Trigonal Fr4ZnP2 from first principles

This crystal was built from Fr4CdP2 (R-3m; itself a constructed crystal) by replacing Cd by Zn.

Method
We optimised the atoms and lattice with plane-wave r2SCAN in our DFT code, keeping the symmetry. For comparison we relaxed it with the hybrid HSE06 (our DFT code) and PBEsol (our DFT code).

Computing times, on virtual CPUs of a shared AMD EPYC server
Method | k-points | One run
r2SCAN (our DFT code) | 7×7×7 | 1.9 min on 1 CPU
PBEsol (our DFT code) | 7×7×7 | 80 s on 1 CPU
TASK (VASP) | 7×7×7 | not given
r2SCAN+SOC (our DFT code) | 7×7×7 | 1.8 min on 2 CPUs
HSE06 (our DFT code) | 7×7×7 | 54 s on 16 CPUs
One run is the wall time to compute the 7-atom cell from scratch, at fixed geometry with those k-points, plus any analysis of its bands, orbitals and charges, which differs between methods.

The formation energy's elemental references include orthorhombic P.

Structure
The crystal is trigonal (R-3m). Its primitive cell in POSCAR format:
Fr4ZnP2
1.0
3.1472 5.4511 0
-3.1472 5.4511 0
0 -3.634 9.2562
P Zn Fr
2 1 4
Direct
0.0793 0.0793 0.2379
0.9207 0.9207 0.7621
0 0 0
0.2092 0.2092 0.6277
0.7908 0.7908 0.3723
0.3754 0.3754 0.1261
0.6246 0.6246 0.8739

Stability
At 0 K, PBEsol finds no imaginary vibration at the zone centre.

Properties
Band gap (eV): r2SCAN gives 0.65, HSE06 gives 0.89, PBEsol gives 0.37
Formation energy (eV/atom): r2SCAN gives −0.454, HSE06 gives −0.338, PBEsol gives −0.310
Volume per atom (Å³): r2SCAN gives 45.37, HSE06 gives 45.73, PBEsol gives 42.70
Bulk modulus (GPa): r2SCAN gives 14, PBEsol gives 15
Harmonic-mean electron mass (m_e): r2SCAN gives 0.236, HSE06 gives 0.226, PBEsol gives 0.206
Harmonic-mean hole mass (m_e): r2SCAN gives 1.05, HSE06 gives 1.03, PBEsol gives 0.85

In r2SCAN the gap is indirect; the valence edge is mainly P p; the conduction edge is mainly Fr s. TASK in the program VASP disagrees on the band gap, giving 2.29 eV.